Relaxed structures: Au3In with Fe on 4 of 18 Au sites

The cell and atoms relaxed within their starting symmetry. The learned potential PET-MAD chose the sites of any additives.

The crystal (Au14Fe4In6), relaxed in r2SCAN:
{"group": "P-1", "cell": {"a": 6.938, "b": 7.487, "c": 9.229, "alpha": 80.2, "beta": 84.79, "gamma": 65.75}, "sites": [["Au", "2i", 0.0363, 0.3612, 0.1442], ["Au", "2i", 0.1064, 0.3233, 0.6761], ["Au", "2i", 0.2097, 0.0253, 0.9629], ["Au", "2i", 0.2348, 0.6322, 0.0957], ["Au", "2i", 0.3355, 0.7054, 0.7778], ["Au", "2i", 0.4667, 0.6405, 0.3741], ["Au", "2i", 0.4932, 0.0039, 0.287], ["Fe", "2i", 0.1046, 0.7155, 0.5516], ["Fe", "2i", 0.2215, 0.9899, 0.5219], ["In", "2i", 0.086, 0.9658, 0.2585], ["In", "2i", 0.2828, 0.3546, 0.3895], ["In", "2i", 0.3924, 0.2966, 0.9375]]}
